Relaxed structures: Fddd TiGe2(111) on Pmmn Ag3Sn(100)

4 cells of TiGe2(111) on 3 of Ag3Sn(100), with [01-1] along [010]; the film is strained by −1.2% and −2.6% in the plane and +1.5% along its normal. The learned potential PET-MAD placed the film on the substrate, for up to three pairs of terminations. DFT then relaxed up to 6 Å on each side of the interface, with the rest of the substrate held and the rest of the film rigid, and the same atoms of each slab alone.

The interface (45 Ag, 48 Ge, 15 Sn and 24 Ti atoms), relaxed in r2SCAN+rVV10:
132
Lattice="0 6.0215 0 -15.4955 0 0 0 0 36" pbc="T T F"
Sn -14.597 0.003 6.578
Sn -9.432 0.003 6.578
Sn -4.267 0.003 6.578
Ag -12.048 1.488 6.835
Ag -6.883 1.488 6.835
Ag -1.718 1.488 6.835
Ag -14.592 3.01 6.82
Ag -9.427 3.01 6.82
Ag -4.262 3.01 6.82
Ag -12.048 4.535 6.836
Ag -6.883 4.535 6.836
Ag -1.718 4.535 6.836
Ag -11.184 0.001 9.183
Ag -6.019 0.001 9.183
Ag -0.854 0.001 9.183
Ag -13.785 1.463 9.176
Ag -8.62 1.463 9.176
Ag -3.455 1.463 9.176
Sn -11.222 3.013 9.195
Sn -6.057 3.013 9.195
Sn -0.892 3.013 9.195
Ag -13.788 4.561 9.176
Ag -8.623 4.561 9.176
Ag -3.458 4.561 9.176
Sn -14.627 0 11.584
Sn -9.462 0 11.584
Sn -4.296 0 11.584
Ag -12.071 1.506 11.584
Ag -6.905 1.506 11.584
Ag -1.74 1.506 11.584
Ag -14.601 3.011 11.584
Ag -9.436 3.011 11.584
Ag -4.271 3.011 11.584
Ag -12.071 4.516 11.584
Ag -6.905 4.516 11.584
Ag -1.74 4.516 11.584
Ag -8.658 1.48 13.87
Sn -11.238 2.984 13.905
Sn -6.019 3.021 13.934
Sn -0.841 3.034 13.945
Ag -11.278 0.023 13.955
Ag -0.898 0.053 13.954
Ag -3.455 1.521 13.96
Ag -8.568 4.542 14.017
Ag -13.838 4.571 14.034
Ag -3.373 4.558 13.962
Ag -6.016 5.974 13.977
Ag -13.764 1.522 14.111
Ag -7.028 1.46 16.101
Ag -9.559 2.923 16.232
Ag -12.01 4.411 16.199
Ag -1.786 1.582 16.291
Ag -4.182 3.153 16.304
Ag -6.85 4.53 16.443
Ag -1.636 4.632 16.356
Sn -9.583 5.974 16.414
Sn -4.191 0.056 16.465
Sn -14.705 0.108 16.557
Ag -12.075 1.587 16.558
Ag -14.629 3.078 16.56
Ge -8.027 2.852 18.285
Ge -1.351 3.005 18.421
Ge -12.623 5.73 18.357
Ge -6.16 0.874 18.513
Ge -5.296 3.33 18.662
Ge -13.144 2.966 18.881
Ge -1.851 5.762 19.092
Ge -9.414 5.83 19.179
Ti -3.423 1.69 19.513
Ti -14.996 4.685 19.467
Ti -11.057 1.679 19.597
Ti -7.129 4.821 19.729
Ti -0.326 1.694 20.52
Ti -8.031 1.666 20.617
Ge -9.556 3.695 20.647
Ti -11.847 4.75 20.599
Ti -4.164 4.723 20.58
Ge -13.469 0.771 20.663
Ge -1.859 3.759 20.878
Ge -5.627 0.747 20.989
Ge -14.189 3.605 21.681
Ge -10.309 0.625 21.815
Ge -2.564 0.65 21.777
Ge -6.445 3.6 21.813
Ge -11.837 2.685 22.163
Ge -4.104 2.696 22.176
Ge -7.967 5.675 22.214
Ge -0.192 5.705 22.156
Ge -8.81 2.686 23.098
Ge -1.045 2.684 23.123
Ge -12.706 5.694 23.08
Ge -4.918 5.683 23.189
Ti -14.213 1.687 23.491
Ti -6.464 1.676 23.523
Ti -10.362 4.676 23.495
Ti -2.581 4.701 23.511
Ti -11.16 1.619 24.449
Ti -3.413 1.619 24.449
Ti -15.034 4.63 24.449
Ti -7.287 4.63 24.449
Ge -8.823 0.643 24.759
Ge -1.075 0.643 24.759
Ge -12.697 3.654 24.759
Ge -4.949 3.654 24.759
Ge -13.51 0.58 25.765
Ge -5.762 0.58 25.765
Ge -9.636 3.59 25.765
Ge -1.888 3.59 25.765
Ge -15.014 2.669 26.157
Ge -7.266 2.669 26.157
Ge -11.14 5.68 26.157
Ge -3.392 5.68 26.157
Ge -11.931 2.565 26.959
Ge -4.184 2.565 26.959
Ge -8.057 5.576 26.959
Ge -0.31 5.576 26.959
Ti -9.581 1.607 27.478
Ti -1.833 1.607 27.478
Ti -13.455 4.618 27.478
Ti -5.707 4.618 27.478
Ti -14.207 1.53 28.321
Ti -6.459 1.53 28.321
Ti -10.333 4.541 28.321
Ti -2.585 4.541 28.321
Ge -11.914 0.418 28.803
Ge -4.167 0.418 28.803
Ge -8.04 3.428 28.803
Ge -0.293 3.428 28.803
Ge -12.085 2.933 29.434
Ge -4.337 2.933 29.434
Ge -8.211 5.944 29.434
Ge -0.463 5.944 29.434

The strained slab of Fddd TiGe2(111) alone (48 Ge and 24 Ti atoms), relaxed in r2SCAN+rVV10:
72
Lattice="0 6.0215 0 -15.4955 0 0 0 0 24" pbc="T T F"
Ge -13.403 0.428 6.52
Ge -5.656 0.429 6.52
Ge -9.529 3.439 6.52
Ge -1.782 3.439 6.52
Ge -13.538 2.931 7.127
Ge -5.79 2.932 7.126
Ge -9.664 5.942 7.127
Ge -1.916 5.942 7.127
Ti -11.238 1.809 7.654
Ti -3.49 1.809 7.654
Ti -15.112 4.82 7.654
Ti -7.364 4.82 7.654
Ti -8.09 1.724 8.494
Ti -0.343 1.724 8.494
Ti -11.964 4.735 8.494
Ti -4.216 4.735 8.494
Ge -13.497 0.778 8.986
Ge -5.749 0.778 8.986
Ge -9.623 3.788 8.986
Ge -1.875 3.788 8.986
Ge -10.385 0.669 9.798
Ge -2.637 0.669 9.798
Ge -14.258 3.679 9.798
Ge -6.511 3.679 9.798
Ge -11.924 2.737 10.204
Ge -4.176 2.737 10.204
Ge -8.05 5.748 10.204
Ge -0.302 5.748 10.204
Ge -8.843 2.695 11.191
Ge -1.095 2.695 11.191
Ge -12.717 5.705 11.191
Ge -4.969 5.705 11.191
Ti -14.253 1.722 11.523
Ti -6.506 1.722 11.523
Ti -10.379 4.732 11.523
Ti -2.632 4.732 11.523
Ti -11.215 1.657 12.484
Ti -3.467 1.657 12.484
Ti -15.089 4.668 12.484
Ti -7.341 4.668 12.484
Ge -8.878 0.68 12.793
Ge -1.13 0.68 12.793
Ge -12.752 3.691 12.793
Ge -5.004 3.691 12.793
Ge -13.564 0.617 13.799
Ge -5.817 0.617 13.799
Ge -9.69 3.628 13.799
Ge -1.943 3.628 13.799
Ge -15.069 2.707 14.191
Ge -7.321 2.707 14.191
Ge -11.195 5.717 14.191
Ge -3.447 5.717 14.191
Ge -11.986 2.603 14.993
Ge -4.238 2.603 14.993
Ge -8.112 5.613 14.993
Ge -0.364 5.613 14.993
Ti -9.636 1.645 15.512
Ti -1.888 1.645 15.512
Ti -13.509 4.656 15.512
Ti -5.762 4.656 15.512
Ti -14.261 1.568 16.355
Ti -6.514 1.568 16.355
Ti -10.388 4.578 16.355
Ti -2.64 4.578 16.355
Ge -11.969 0.455 16.837
Ge -4.221 0.455 16.837
Ge -8.095 3.466 16.837
Ge -0.347 3.466 16.837
Ge -12.139 2.971 17.469
Ge -4.392 2.971 17.469
Ge -8.265 5.982 17.469
Ge -0.518 5.982 17.469
